Relaxed structures: amorphous SiO2/HfO2 with an oxide layer of 75% Pr and 25% Be

Each slab has the added oxide between SiO2 below and HfO2 above. Learned potentials melted, quenched and relaxed it. DFT then relaxed only its middle, for up to 12 steps.

A slab (Be2Hf24O107Pr6Si24), relaxed in r2SCAN:
163
Lattice="10.5 0 0 0 10.5 0 0 0 29" pbc="T T F"
O 8.869 8.301 5.269
O 10.175 5.834 5.39
O 0.759 0.532 5.527
O 6.502 7.397 5.516
O 6.655 10.052 5.519
O 0.396 3.266 5.572
O 6.299 2.237 5.655
O 8.28 4 5.67
O 0.887 8.255 5.831
Si 7.415 8.677 5.913
Si 10.03 7.358 5.957
Si 9.808 4.388 6.065
O 5.803 4.938 6.068
Si 6.811 3.659 6.262
Si 0.844 1.93 6.377
Si 6.358 0.833 6.5
Si 0.954 9.727 6.512
Si 6.037 6.415 6.711
O 2.39 1.992 6.94
O 4.859 0.7 7.216
O 2.43 9.941 7.18
O 7.738 0.859 7.399
O 4.779 7.23 7.353
O 9.678 7.114 7.52
O 10.159 9.803 7.534
O 10.222 1.77 7.577
O 7.6 8.695 7.556
Si 3.263 0.778 7.651
O 9.866 4.404 7.679
O 6.827 3.411 7.859
O 7.197 6.24 7.87
Si 9.21 0.554 8.046
Si 8.287 7.394 8.288
O 2.878 5.903 8.421
O 1.552 3.575 8.721
O 4.265 3.652 8.678
Si 3.914 7.117 8.696
Si 10.467 3.389 8.757
Si 5.794 3.307 9.091
Si 2.859 4.449 9.234
O 3.169 0.701 9.259
O 3.518 8.569 9.286
O 9.114 0.381 9.593
O 5.913 1.845 9.725
O 8.525 7.529 9.84
O 4.908 6.536 9.924
O 9.651 3.109 10.021
O 6.378 4.334 10.228
Si 3.519 9.918 10.226
O 2.616 4.7 10.778
Si 5.752 5.671 10.971
O 4.93 10.298 10.958
Si 5.71 1.211 11.222
Si 8.612 6.83 11.341
O 9.542 5.512 11.387
O 2.404 9.742 11.353
O 7.055 6.361 11.611
Pr 9.123 10.182 11.745
O 7.148 1.081 11.896
Pr 8.297 3.414 11.887
O 4.83 2.348 12.052
O 4.954 5.047 12.235
O 9.118 7.973 12.282
O 9.817 1.766 12.476
Pr 1.104 5.168 12.528
Si 4.984 3.633 13.032
Si 2.294 9.606 12.998
O 2.589 8.01 13.322
O 0.737 9.947 13.265
O 1.585 3.006 13.451
Si 0.071 2.524 13.679
O 9.733 3.939 13.725
O 3.258 0.086 13.825
O 6.47 3.496 13.783
O 3.946 3.727 14.244
O 9.016 9.68 14.368
Be 10.372 10.391 14.441
O 0.81 6.212 14.655
O 8.238 6.762 14.691
O 0.123 1.421 14.908
Hf 2.405 7.299 15.149
Si 8.414 8.361 15.056
Pr 2.878 1.791 15.267
O 4.102 6.233 15.331
O 5.552 1.573 15.407
Si 6.491 2.91 15.374
O 6.849 8.863 15.441
Be 4.109 4.671 15.525
O 7.987 2.599 15.786
Hf 9.783 5.79 16.031
O 2.072 8.932 16.036
O 5.701 4.123 16.249
Pr 6.197 6.741 16.308
O 9.266 8.009 16.44
O 10.488 3.936 16.508
Hf 5.729 10.296 16.507
O 3.195 4.125 16.695
Hf 9.679 2.066 16.838
O 9.883 0.064 17.101
O 3.975 0.59 17.303
O 8.112 5.52 17.258
O 1.303 1.982 17.404
O 0.85 6.04 17.408
O 5.005 8.645 17.449
O 7.272 0.17 17.603
Hf 1.663 3.955 17.902
Pr 1.514 9.992 17.959
O 4.766 6.163 18.203
Hf 8.781 9.174 18.15
Hf 4.898 4.098 18.31
O 8.903 2.546 18.575
O 5.926 2.418 18.697
O 7.303 7.737 18.675
O 10.433 8.361 18.852
O 3.391 2.987 18.961
O 2.633 7.868 19.076
Hf 7.853 5.91 19.206
Hf 4.526 7.821 19.197
Hf 4.235 1.171 19.28
Hf 7.589 1.341 19.349
Hf 0.932 6.709 19.337
O 2.145 5.076 19.583
O 6.223 4.879 19.738
O 9.692 5.491 19.741
O 9.023 10.41 19.708
O 2.751 10.491 19.798
O 5.868 10.474 19.795
O 0.768 1.246 21.398
O 4.272 1.241 21.397
O 7.776 1.244 21.402
O 0.772 6.496 21.41
O 4.274 6.491 21.407
O 7.779 6.494 21.406
O 0.775 3.969 21.606
O 4.271 3.965 21.596
O 7.777 3.967 21.601
O 0.776 9.216 21.598
O 4.277 9.214 21.592
O 7.78 9.216 21.596
Hf 2.525 5.083 21.893
Hf 6.024 5.082 21.887
Hf 9.526 5.085 21.894
Hf 2.526 10.331 21.878
Hf 6.028 10.332 21.881
Hf 9.527 10.335 21.884
Hf 0.773 2.493 22.988
Hf 4.272 2.493 22.983
Hf 7.774 2.496 22.988
Hf 0.777 7.75 22.993
Hf 4.278 7.747 22.988
Hf 7.779 7.748 22.988
O 2.522 1.2 23.349
O 6.023 1.2 23.354
O 9.524 1.203 23.358
O 2.526 3.642 23.421
O 6.021 3.642 23.411
O 9.523 3.644 23.42
O 2.526 6.454 23.364
O 6.029 6.452 23.358
O 9.526 6.455 23.368
O 2.529 8.897 23.411
O 6.027 8.894 23.409
O 9.527 8.899 23.416

A slab (Be2Hf24O107Pr6Si24), relaxed in r2SCAN:
163
Lattice="10.5 0 0 0 10.5 0 0 0 29" pbc="T T F"
O 4.819 0.511 5.341
O 2.461 5.691 5.505
O 5.513 8.206 5.493
O 7.657 6.452 5.646
O 1.726 8.403 5.608
O 7.354 10.024 5.609
O 10.147 10.12 5.581
O 2.208 0.648 5.669
O 3.628 3.132 5.695
O 5.112 5.533 5.682
O 10.402 6.494 5.875
Si 5.764 9.775 5.936
Si 3.611 1.467 6.018
Si 3.704 4.766 6.108
Si 6.106 6.777 6.085
Si 1.471 6.856 6.143
Si 1.202 9.896 6.088
Si 8.765 9.824 6.426
Si 8.962 6.721 6.617
O 8.879 8.307 7.022
O 5.441 9.821 7.544
O 8.666 0.412 7.615
O 3.866 1.414 7.618
O 3.632 4.993 7.728
O 6.324 6.992 7.69
O 1.096 9.805 7.692
O 8.414 3.063 7.763
O 1.766 6.825 7.752
O 8.94 5.704 7.897
Si 5.03 0.634 8.435
Si 7.987 1.631 8.412
O 6.371 1.542 8.485
Si 3.048 6.274 8.573
Si 8.961 4.293 8.693
O 4.09 7.516 8.771
Si 0.355 10.394 8.988
O 0.04 3.918 9.054
Si 5.655 7.292 9.111
O 0.824 1.363 9.36
O 8.695 1.492 9.825
O 6.336 8.531 9.843
O 10.166 9.332 9.861
O 4.806 0.158 9.961
O 7.999 4.462 10.008
O 2.574 5.885 10.034
Si 0.535 2.811 10.148
O 5.881 6.006 10.055
O 1.989 3.167 10.817
Si 5.915 9.762 10.828
Be 8.575 0.559 11.024
Si 6.992 5.303 11.008
O 7.299 10.365 11.273
O 10.104 2.755 11.48
Si 2.47 6.593 11.498
O 3.023 8.118 11.597
O 0.906 6.647 11.844
Pr 9.673 7.994 11.774
O 6.003 4.401 12.021
O 7.867 6.269 11.955
O 9.687 0.263 12.122
O 5.25 9.263 12.184
O 3.545 5.659 12.336
Si 2.086 3.091 12.436
Si 10.208 1.667 12.722
Si 3.795 8.94 12.809
O 3.678 3.122 12.901
Si 4.586 4.549 12.859
O 1.348 1.748 13.029
O 1.35 4.287 13.223
O 3.099 10.302 13.296
O 9.358 2.115 13.985
O 0.946 8.87 14
O 9.387 7.374 14.07
O 3.993 8.004 14.08
Be 1.942 10.037 14.263
O 4.987 4.831 14.393
Pr 7.625 5.413 14.554
Si 0.836 4.729 14.703
Si 0.356 7.613 14.798
O 9.779 4.666 14.949
O 1.381 6.316 14.861
Pr 3.365 2.134 15.426
Pr 8.254 9.033 15.422
O 7.198 0.577 15.479
O 1.975 0.36 15.58
Pr 4.039 6.577 15.685
Hf 8.602 1.961 15.83
O 1.716 3.846 15.772
O 6.608 7.138 15.796
O 7.237 3.551 15.874
O 9.743 0.157 16.205
O 10.456 7.936 16.339
O 4.874 2.207 17.246
Hf 0.921 0.36 17.341
O 10.205 2.318 17.366
O 4.818 8.642 17.467
Pr 6.169 0.195 17.637
O 2.255 1.997 17.619
O 5.144 5.465 17.552
O 2.503 5.731 17.61
O 10.426 5.458 17.747
O 7.698 8.823 17.66
O 7.66 2.022 17.798
O 7.648 5.497 17.771
O 1.968 9.034 17.75
Hf 1.04 3.799 17.925
Hf 6.399 3.76 17.854
Hf 1.043 7.182 17.983
Hf 6.335 7.183 17.979
O 10.044 0.14 18.956
Hf 3.612 1.959 19.19
Hf 3.784 5.476 19.226
Hf 8.978 5.473 19.241
Hf 3.527 9.008 19.161
O 4.661 0.242 19.303
Hf 9.005 1.977 19.257
O 4.851 3.681 19.343
O 10.046 7.429 19.273
Hf 8.819 9.071 19.329
O 10.118 3.691 19.485
O 4.831 7.199 19.464
O 2.29 3.797 19.574
O 7.574 3.753 19.642
O 7.577 0.226 19.713
O 2.231 0.307 19.663
O 2.269 7.251 19.678
O 7.545 7.253 19.7
O 3.428 2 21.322
O 8.681 2 21.34
O 3.424 5.499 21.322
O 8.676 5.504 21.339
O 3.43 9.013 21.323
O 8.685 9.01 21.34
O 0.899 2 21.526
O 6.155 2.002 21.532
O 0.896 5.499 21.523
O 6.15 5.504 21.526
O 0.902 9.002 21.528
O 6.156 9.005 21.531
Hf 2.016 0.252 21.808
Hf 7.27 0.253 21.826
Hf 2.012 3.75 21.806
Hf 7.266 3.753 21.822
Hf 2.011 7.251 21.805
Hf 7.265 7.253 21.823
Hf 4.675 2.002 22.913
Hf 9.933 1.998 22.923
Hf 4.674 5.502 22.91
Hf 9.93 5.498 22.922
Hf 4.678 9.005 22.911
Hf 9.935 9 22.923
O 0.582 0.249 23.343
O 3.385 0.257 23.284
O 5.825 0.252 23.345
O 8.639 0.253 23.302
O 0.578 3.749 23.341
O 3.381 3.753 23.279
O 5.821 3.755 23.34
O 8.635 3.751 23.296
O 0.578 7.247 23.338
O 3.382 7.254 23.274
O 5.821 7.253 23.342
O 8.636 7.253 23.296

A slab (Be2Hf24O107Pr6Si24), relaxed in r2SCAN:
163
Lattice="10.5 0 0 0 10.5 0 0 0 29" pbc="T T F"
O 3.032 5.545 5.315
O 1.016 7.548 5.349
O 3.666 2.724 5.392
O 10.329 9.98 5.54
O 8.821 7.913 5.616
O 6.169 8.656 5.74
O 4.324 0.111 5.776
O 1.853 0.997 5.923
O 9.912 2.078 6.036
O 6.963 6.157 5.98
Si 2.386 6.914 5.997
O 3.54 8.05 5.977
Si 10.304 8.427 6.018
Si 3.625 4.202 6.081
Si 3.38 1.358 6.243
Si 7.364 7.682 6.283
Si 4.714 9.126 6.321
Si 0.332 0.782 6.359
O 5.187 4.408 6.449
O 7.902 3.769 6.468
O 10.488 4.592 6.76
Si 6.7 4.818 6.826
Si 9.413 3.357 6.904
O 2.556 3.998 7.305
O 1.871 6.428 7.481
O 10.494 8.426 7.648
Si 1.29 4.928 7.716
O 3.558 1.579 7.85
O 7.48 7.823 7.883
O 4.841 9.188 7.922
O 0.295 0.471 7.962
O 6.757 5.049 8.437
O 9.469 2.91 8.464
Si 10.331 9.633 8.738
O 4.723 3.605 9.064
O 8.746 9.708 9.13
Si 4.252 2.071 9.199
O 0.873 4.599 9.244
Si 7.772 8.436 9.341
O 5.52 0.979 9.426
Si 5.131 9.797 9.404
Si 10.071 3.714 9.742
Si 6.048 4.298 9.681
O 6.392 8.971 9.978
O 0.65 9.311 10.056
O 6.868 3.146 10.403
O 8.395 7.341 10.363
O 3.905 9.675 10.373
O 3.294 2.074 10.5
O 9.204 4.821 10.545
Be 6.801 1.641 10.617
O 5.438 5.488 10.622
O 0.083 2.559 10.722
Si 8.875 6.18 11.392
Pr 2.258 8.643 11.443
O 7.227 0.679 11.631
O 2.964 6.389 11.564
Si 4.358 5.602 11.799
Si 3.428 2.505 12.063
O 10.2 6.69 12.207
Si 0.279 2.109 12.26
O 3.734 4.138 12.25
O 7.719 5.802 12.479
O 10.432 0.625 12.604
O 1.868 2.535 12.6
Pr 1.31 5.073 12.801
O 4.448 1.67 12.892
O 10.092 3.321 13.125
O 5.146 6.224 13.085
O 3.973 8.969 13.23
Pr 5.956 10.392 13.208
O 7.177 8.206 13.288
Pr 9.469 9.259 13.399
Si 6.749 6.664 13.486
O 1.284 8.886 13.686
Be 9.91 3.199 14.618
O 7.829 0.101 14.702
Hf 2.901 9.303 14.715
O 2.179 5.483 14.913
O 6.656 6.189 15.023
O 4.132 0.389 15.279
O 9.7 1.901 15.38
O 10.386 4.398 15.491
Pr 4.588 5.509 15.619
Si 8.834 0.58 15.843
O 6.043 2.488 15.779
Si 4.569 1.813 15.883
O 3.435 2.973 15.925
O 3.343 7.813 15.934
O 9.855 9.793 16.036
Si 1.028 5.4 16.055
O 0.494 6.819 16.574
O 8.225 1.288 17.267
O 1.583 4.582 17.46
O 4.67 1.533 17.584
Pr 10.125 2.868 17.55
O 1.572 1.601 17.666
O 4.908 4.149 17.735
O 8.123 4.107 17.72
O 5.036 6.772 17.662
O 8.288 6.892 17.709
Hf 9.989 8.266 17.692
Hf 6.596 2.826 17.794
O 1.486 9.173 17.79
O 4.982 9.345 17.815
O 8.183 9.326 17.838
Hf 3.309 8.195 17.926
Hf 3.086 2.842 18.049
Hf 6.645 8.029 18.21
Hf 1.367 0.223 19.204
Hf 8.381 5.487 19.193
O 2.985 6.638 19.154
O 10.26 6.732 19.205
Hf 8.373 0.229 19.254
Hf 4.859 0.25 19.294
O 10.071 1.313 19.317
O 6.625 1.412 19.28
Hf 4.921 5.45 19.282
Hf 1.288 5.531 19.358
O 3.16 1.413 19.567
O 6.631 6.631 19.647
O 10.097 9.343 19.6
O 3.079 4.137 19.69
O 6.552 4.107 19.696
O 10.145 4.209 19.657
O 3.186 9.385 19.705
O 6.592 9.373 19.788
O 1.36 0.02 21.375
O 4.867 0.022 21.369
O 8.37 0.016 21.378
O 1.356 5.267 21.375
O 4.865 5.267 21.371
O 8.362 5.266 21.375
O 1.36 2.743 21.563
O 4.863 2.745 21.564
O 8.361 2.738 21.564
O 1.365 7.995 21.566
O 4.868 7.997 21.555
O 8.37 7.992 21.566
Hf 3.111 3.863 21.857
Hf 6.614 3.863 21.858
Hf 10.11 3.862 21.857
Hf 3.117 9.114 21.853
Hf 6.621 9.114 21.853
Hf 10.117 9.115 21.864
Hf 4.864 6.532 22.948
Hf 1.363 1.278 22.956
Hf 4.864 1.28 22.953
Hf 8.363 1.278 22.959
Hf 1.361 6.529 22.955
Hf 8.363 6.527 22.956
O 3.112 5.242 23.321
O 6.615 5.241 23.327
O 10.111 5.238 23.327
O 3.119 10.49 23.32
O 6.615 10.491 23.322
O 10.118 10.489 23.335
O 3.112 2.431 23.384
O 6.612 2.432 23.388
O 10.111 2.43 23.384
O 3.118 7.681 23.378
O 6.612 7.682 23.378
O 10.114 7.68 23.391

A slab (Be2Hf24O107Pr6Si24), relaxed in r2SCAN:
163
Lattice="10.5 0 0 0 10.5 0 0 0 29" pbc="T T F"
O 9.397 2.346 5.207
O 0.727 4.237 5.24
O 8.346 4.826 5.214
Si 9.644 3.925 5.609
O 1.41 1.772 5.676
O 10.32 10.194 5.698
O 6.551 6.678 5.82
O 3.377 3.662 5.884
Si 10.37 1.303 5.993
Si 1.814 3.294 6.087
O 2.364 9.515 6.202
Si 7.235 5.285 6.33
O 4.699 8.564 6.426
O 6.019 4.172 6.475
O 4.219 6.012 6.745
Si 0.819 9.331 6.652
Si 5.361 7.169 6.812
Si 4.443 4.417 6.868
O 0.429 7.787 6.981
O 9.6 4.135 7.196
Si 3.451 9.07 7.33
O 9.992 1.498 7.574
O 1.483 3.366 7.685
O 7.773 5.666 7.84
O 2.749 7.837 8.168
O 0.869 9.965 8.153
Si 0.24 4.218 8.314
Si 1.226 7.245 8.329
O 5.928 7.349 8.34
O 4.053 10.207 8.333
O 4.112 3.984 8.393
O 0.948 5.666 8.426
Si 10.428 0.563 8.828
Si 6.798 6.161 9.065
O 5.322 1.974 9.306
O 6.626 10.344 9.319
Si 5.088 0.376 9.39
O 6.232 4.714 9.535
O 9.214 10.214 9.494
Si 5.062 3.563 9.611
O 9.992 3.969 9.744
O 0.708 7.697 9.805
O 8.253 2.009 9.884
O 0.788 1.33 9.982
Si 7.906 0.414 10.141
O 7.195 6.971 10.44
Si 9.076 3.096 10.753
O 4.501 10.443 10.841
O 4.478 3.652 11.065
Si 1.474 7.408 11.22
O 2.247 6.003 11.347
O 2.501 8.669 11.32
Si 0.728 1.36 11.625
O 7.78 0.23 11.734
O 7.855 3.721 11.672
O 4.944 7.995 11.829
Si 3.899 9.266 11.775
O 10.103 2.539 11.896
Si 6.409 7.253 11.859
O 0.329 0.001 12.289
O 2.121 1.892 12.359
O 0.35 7.43 12.417
O 6.266 5.719 12.483
Pr 3.222 4.441 12.625
Si 7.669 4.901 12.805
O 9.035 5.676 12.92
Be 10.488 6.049 13.042
O 7.226 8.035 12.961
Pr 9.24 9.196 13.14
O 3.623 10.08 13.181
Pr 6.714 1.777 13.291
O 4.442 2.084 13.375
Si 3.154 1.141 13.499
O 1.031 5.191 13.915
O 7.317 4.135 14.203
O 7.33 10.226 14.412
O 3.438 6.092 14.615
O 2.364 1.274 14.92
O 9.066 1.956 15.007
Si 1.832 6.071 15.077
Pr 6.027 8.35 15.264
O 0.977 7.406 15.412
Pr 0.527 2.926 15.55
Be 4.558 5.322 15.471
O 8.492 6.986 15.538
O 9.806 9.74 15.544
O 6.286 1.657 15.615
O 4.499 3.795 15.588
Hf 8.15 0.562 15.99
Hf 7.768 5.14 15.974
O 5.817 6.023 16.088
O 4.351 9.364 16.23
O 1.908 5.033 16.344
Si 5.422 2.753 16.422
Hf 9.814 8.066 16.527
O 9.553 4.524 16.616
O 7.634 9.093 16.995
Pr 2.88 0.185 17.062
O 6.579 3.682 17.168
O 0.735 1.735 17.529
O 4.509 1.922 17.547
O 0.566 6.814 17.936
O 7.716 0.995 18.017
O 7.735 5.85 18.017
O 4.077 6.759 17.965
Hf 2.381 5.551 18.239
Hf 5.721 5.419 18.398
O 3.862 4.283 18.635
Hf 9.624 5.29 18.582
O 9.679 8.951 18.558
O 1.019 4.252 18.944
Hf 7.685 9.673 18.861
O 2.414 9.087 19
O 5.821 9.131 19.185
Hf 0.507 2.326 19.394
O 9.185 3.572 19.411
Hf 7.562 2.435 19.525
Hf 4.331 2.548 19.542
Hf 4.217 8.043 19.528
Hf 0.702 8.042 19.596
O 6.071 3.802 19.667
O 2.459 1.653 19.85
O 9.348 1.138 20.022
O 5.896 1.276 20.026
O 5.638 6.542 20.007
O 2.332 6.671 20.001
O 9.666 6.605 20.065
O 0.644 2.567 21.642
O 4.151 2.563 21.64
O 7.651 2.564 21.641
O 0.643 7.818 21.655
O 4.15 7.814 21.652
O 7.651 7.816 21.654
O 0.651 0.038 21.841
O 4.152 0.036 21.838
O 7.653 0.036 21.841
O 0.653 5.291 21.848
O 4.153 5.289 21.844
O 7.654 5.29 21.846
Hf 2.402 1.152 22.123
Hf 5.904 1.151 22.123
Hf 9.401 1.154 22.126
Hf 2.402 6.404 22.137
Hf 5.904 6.403 22.137
Hf 9.402 6.407 22.141
Hf 0.652 3.815 23.23
Hf 4.153 3.814 23.226
Hf 7.653 3.813 23.229
Hf 0.651 9.071 23.236
Hf 4.152 9.07 23.233
Hf 7.652 9.069 23.235
O 2.401 2.521 23.594
O 5.902 2.52 23.596
O 9.4 2.522 23.601
O 2.399 7.775 23.608
O 5.901 7.774 23.609
O 9.399 7.775 23.616
O 2.406 4.962 23.66
O 5.902 4.96 23.659
O 9.404 4.962 23.661
O 2.403 10.217 23.654
O 5.901 10.216 23.655
O 9.402 10.218 23.657

A slab (Be2Hf24O107Pr6Si24), relaxed in r2SCAN:
163
Lattice="10.5 0 0 0 10.5 0 0 0 29" pbc="T T F"
O 9.19 0.723 5.223
O 6.332 1.3 5.203
O 3.861 0.31 5.366
O 1.359 10.039 5.449
O 3.289 8.157 5.63
O 3.444 5.372 5.782
Si 7.74 1.018 5.977
Si 2.856 9.693 6.012
Si 10.483 0.13 6.095
Si 4.929 1.329 6.056
O 4.402 2.863 6.136
Si 3.821 6.833 6.409
O 5.456 6.79 6.426
Si 3.469 4.04 6.732
O 7.414 4.981 6.696
O 1.947 3.514 6.782
O 8.003 7.577 6.792
O 7.447 10.14 6.759
O 9.841 3.925 6.93
O 0.426 1.409 6.965
O 7.867 2.301 6.964
O 9.927 9.384 6.968
Si 6.879 6.454 7.12
Si 0.567 2.962 7.356
Si 8.284 3.799 7.391
Si 8.409 9.022 7.397
O 5.157 0.792 7.59
O 3.045 9.826 7.642
O 3.082 6.84 7.887
O 3.98 4.497 8.237
O 5.314 8.679 8.41
Si 4.472 10.071 8.416
O 6.716 6.516 8.74
O 0.556 2.949 8.974
O 8.104 3.951 8.983
Si 3.296 5.755 9.032
O 8.279 9.181 8.989
Si 5.642 7.448 9.52
O 9.971 0.661 9.667
O 1.895 5.431 9.738
O 4.18 0.062 9.893
O 4.406 6.448 9.989
Si 0.051 2.067 10.211
Si 9.141 9.869 10.191
Si 7.997 3.507 10.507
O 6.882 2.273 10.569
O 10.274 8.925 10.851
Be 4.403 1.056 10.965
O 9.364 2.813 11.005
O 6.238 7.793 10.989
O 3.759 2.527 11.161
Si 1.236 5.581 11.233
O 8.024 10.373 11.266
O 1.2 1.914 11.354
O 7.415 4.578 11.549
O 10.188 5.415 11.506
Si 7.005 1.042 11.669
O 1.601 7.113 11.695
Si 2.391 2.83 11.995
O 2.132 4.445 12.049
O 5.486 0.803 12.056
Si 0.53 8.271 12.137
Pr 5.434 3.704 12.441
Si 5.672 7.516 12.508
O 4.205 8.209 12.542
O 1.66 9.287 12.886
O 7.609 1.86 12.96
O 5.524 5.976 13.075
Pr 8.656 6.008 13.189
O 9.953 7.874 13.212
O 2.655 2.398 13.518
O 6.833 8.122 13.456
Si 3.033 8.578 13.559
Si 8.604 2.23 14.153
O 9.053 3.754 14.219
O 2.625 7.31 14.51
O 3.491 9.839 14.456
Pr 1.595 0.781 14.566
O 9.706 1.106 14.582
O 5.557 3.532 14.757
Be 6.732 8.658 14.882
O 10.065 6.305 15.349
O 7.636 1.995 15.504
O 7.989 9.267 15.591
O 7.602 6.228 15.731
O 5.441 8.361 15.716
Si 6.016 2.411 15.836
Pr 5.347 5.905 15.797
Hf 1.507 6.261 15.797
O 5.233 1.023 15.891
O 1.121 4.307 16.172
Hf 4.265 9.819 16.41
Hf 8.835 0.409 16.505
Pr 9.243 4.28 16.629
Hf 8.891 7.622 16.587
O 2.246 10.319 16.594
O 3.166 5.635 16.963
O 6.302 3.253 17.189
O 10.031 9.433 17.239
O 10.139 1.799 17.333
O 0.817 7.207 17.429
O 3.314 2.494 17.663
O 3.355 8.296 17.715
Hf 2.17 4.07 17.915
O 7.577 0.892 17.986
O 9.112 6.172 18.012
O 7.395 8.098 17.969
Hf 1.46 9.169 18.062
O 5.433 5.972 18.217
O 4.655 10.452 18.437
O 0.174 4.119 18.661
Hf 7.002 2.713 19.002
Hf 3.779 6.808 18.978
O 7.615 4.536 19.076
O 1.56 0.35 19.167
Hf 7.228 6.463 19.238
Hf 3.49 1.365 19.261
Hf 0.164 1.998 19.26
O 2.231 5.503 19.341
Hf 0.222 6.311 19.365
Pr 6.674 9.757 19.368
O 1.616 7.907 19.779
O 8.822 2.296 19.897
O 5.25 2.375 19.855
O 1.974 2.746 19.855
O 5.43 7.784 19.916
O 8.965 7.517 19.983
O 0.107 1.171 21.499
O 3.604 1.172 21.501
O 7.106 1.171 21.5
O 0.108 6.422 21.503
O 3.605 6.421 21.504
O 7.103 6.423 21.504
O 0.105 3.693 21.692
O 3.605 3.694 21.697
O 7.106 3.694 21.695
O 0.105 8.943 21.695
O 3.608 8.946 21.693
O 7.104 8.943 21.698
Hf 1.855 2.576 21.985
Hf 5.355 2.576 21.985
Hf 8.855 2.575 21.984
Hf 1.856 7.826 21.988
Hf 5.354 7.824 21.99
Hf 8.855 7.825 21.989
Hf 0.106 5.159 23.082
Hf 3.605 5.16 23.085
Hf 7.105 5.16 23.083
Hf 0.106 10.41 23.081
Hf 3.607 10.41 23.082
Hf 7.106 10.409 23.083
O 1.854 1.2 23.457
O 5.356 1.194 23.452
O 8.855 1.195 23.453
O 1.853 4.008 23.511
O 5.356 4.004 23.514
O 8.856 4.006 23.512
O 1.855 6.45 23.46
O 5.352 6.445 23.46
O 8.855 6.446 23.457
O 1.857 9.26 23.51
O 5.354 9.254 23.519
O 8.856 9.256 23.515

A slab (Be2Hf24O107Pr6Si24), relaxed in r2SCAN:
163
Lattice="10.5 0 0 0 10.5 0 0 0 29" pbc="T T F"
O 3.067 4.83 5.254
O 4.667 7.1 5.322
O 5.625 4.54 5.374
O 2.52 8.545 5.449
O 5.421 1.825 5.635
O 1.335 2.779 5.664
O 0.708 10.421 5.707
Si 4.436 5.567 5.768
O 0.04 7.7 5.784
O 4.965 9.688 5.767
O 9.241 5.176 5.895
O 7.597 3.036 6.133
Si 4.02 8.399 6.059
O 3.071 0.876 6.155
Si 5.995 3.208 6.239
Si 1.106 8.886 6.167
Si 1.522 1.25 6.269
Si 2.011 4.146 6.296
Si 4.64 0.647 6.4
Si 10.241 6.297 6.562
O 1.077 5.396 6.75
Si 8.636 4.002 6.864
O 4.352 5.691 7.389
O 9.753 3.099 7.605
O 2.792 3.655 7.649
O 3.855 8.33 7.688
O 1.115 1.322 7.814
O 5.402 3.393 7.763
O 1.316 8.785 7.793
O 5.012 0.699 7.985
O 7.817 4.798 8.02
O 9.558 6.74 7.981
Si 4.153 4.334 8.248
Si 10.461 2.067 8.623
Si 2.661 8.774 8.711
Si 8.626 5.834 8.95
Si 4.252 0.693 9.395
O 3.021 10.164 9.378
O 9.46 1.528 9.694
O 3.493 2.101 9.656
O 1.027 3.17 9.758
O 4.293 4.67 9.783
O 7.677 6.77 9.799
O 9.472 4.838 9.906
O 2.545 7.709 9.938
O 5.284 0.456 10.577
Si 2.286 2.443 10.661
Si 0.26 4.42 10.756
O 1.281 5.642 10.799
O 6.223 8.492 11.102
Si 2.303 6.811 11.262
Si 7.555 7.488 11.272
O 1.685 1.157 11.351
Si 4.133 4.546 11.375
O 8.841 8.423 11.559
O 2.853 3.563 11.669
Si 6.029 10.005 11.674
O 7.49 0.203 11.835
Pr 8.401 2.374 11.763
O 3.691 6.061 11.807
Be 8.828 9.88 11.849
O 10.27 3.652 12.037
O 5.45 3.979 12.096
O 9.864 0.403 12.372
O 7.167 6.454 12.404
O 1.77 7.569 12.542
Si 0.912 0.682 12.71
O 5.234 9.878 13.036
O 1.746 9.98 13.33
Si 5.753 3.704 13.747
Pr 5.413 7.321 13.706
O 0.992 1.868 13.758
O 7.358 3.365 13.814
Si 1.928 8.469 13.919
O 4.679 2.591 14.232
O 3.407 8.452 14.527
O 5.265 5.04 14.551
O 0.71 8.126 14.912
Pr 4.394 0.282 15.02
O 6.861 8.103 15.138
Si 0.917 2.072 15.375
O 0.826 3.687 15.474
Pr 8.97 4.005 15.743
Pr 3.349 4.044 15.786
Pr 8.789 8.716 15.8
O 2.388 1.538 15.919
O 10.005 1.462 15.917
O 6.3 0.849 15.966
Be 0.888 6.924 15.973
O 2.321 6.166 16.073
O 9.823 6.301 16.097
O 4.369 2.49 17.595
O 8.054 2.464 17.613
O 4.447 5.13 17.702
O 7.961 5.094 17.715
O 0.886 7.674 17.66
O 8.218 10.284 17.687
O 4.342 10.429 17.701
Hf 6.226 1.217 17.843
O 4.53 7.635 17.788
O 7.964 7.637 17.793
O 0.977 2.431 17.902
O 0.963 10.425 17.85
Hf 2.673 1.234 18.133
Hf 9.761 1.226 18.085
O 0.93 5.176 18.062
Hf 2.715 6.496 18.059
Hf 9.744 6.417 18.197
Hf 6.204 6.537 18.182
Hf 4.465 3.811 19.307
Hf 7.948 3.772 19.32
Hf 0.956 9.073 19.315
Hf 4.461 9.104 19.274
Hf 7.991 9.1 19.347
O 6.203 2.711 19.403
Hf 0.967 3.771 19.42
O 2.694 7.993 19.481
O 2.775 2.677 19.601
O 9.662 2.667 19.579
O 6.231 7.941 19.605
O 9.729 7.946 19.581
O 6.254 10.462 19.606
O 6.2 5.248 19.744
O 2.811 5.231 19.769
O 9.599 5.183 19.826
O 2.74 10.479 19.785
O 9.7 10.479 19.795
O 7.966 9.331 21.45
O 0.967 4.081 21.453
O 4.464 4.08 21.455
O 7.964 4.08 21.453
O 0.966 9.332 21.451
O 4.464 9.33 21.453
O 0.967 1.358 21.646
O 4.466 1.357 21.647
O 7.965 1.357 21.646
O 0.966 6.608 21.647
O 4.466 6.606 21.65
O 7.967 6.607 21.646
Hf 2.715 0.245 21.936
Hf 6.215 0.244 21.935
Hf 9.716 0.245 21.935
Hf 2.715 5.494 21.939
Hf 6.216 5.493 21.938
Hf 9.716 5.494 21.937
Hf 0.967 2.829 23.036
Hf 4.466 2.829 23.037
Hf 7.966 2.829 23.036
Hf 0.966 8.081 23.036
Hf 4.467 8.08 23.037
Hf 7.967 8.08 23.034
O 2.713 4.124 23.413
O 6.215 4.125 23.412
O 9.716 4.123 23.409
O 2.714 9.375 23.41
O 6.217 9.375 23.409
O 9.714 9.374 23.407
O 2.717 1.682 23.461
O 6.216 1.684 23.461
O 9.715 1.682 23.46
O 2.716 6.933 23.462
O 6.217 6.935 23.46
O 9.716 6.933 23.461
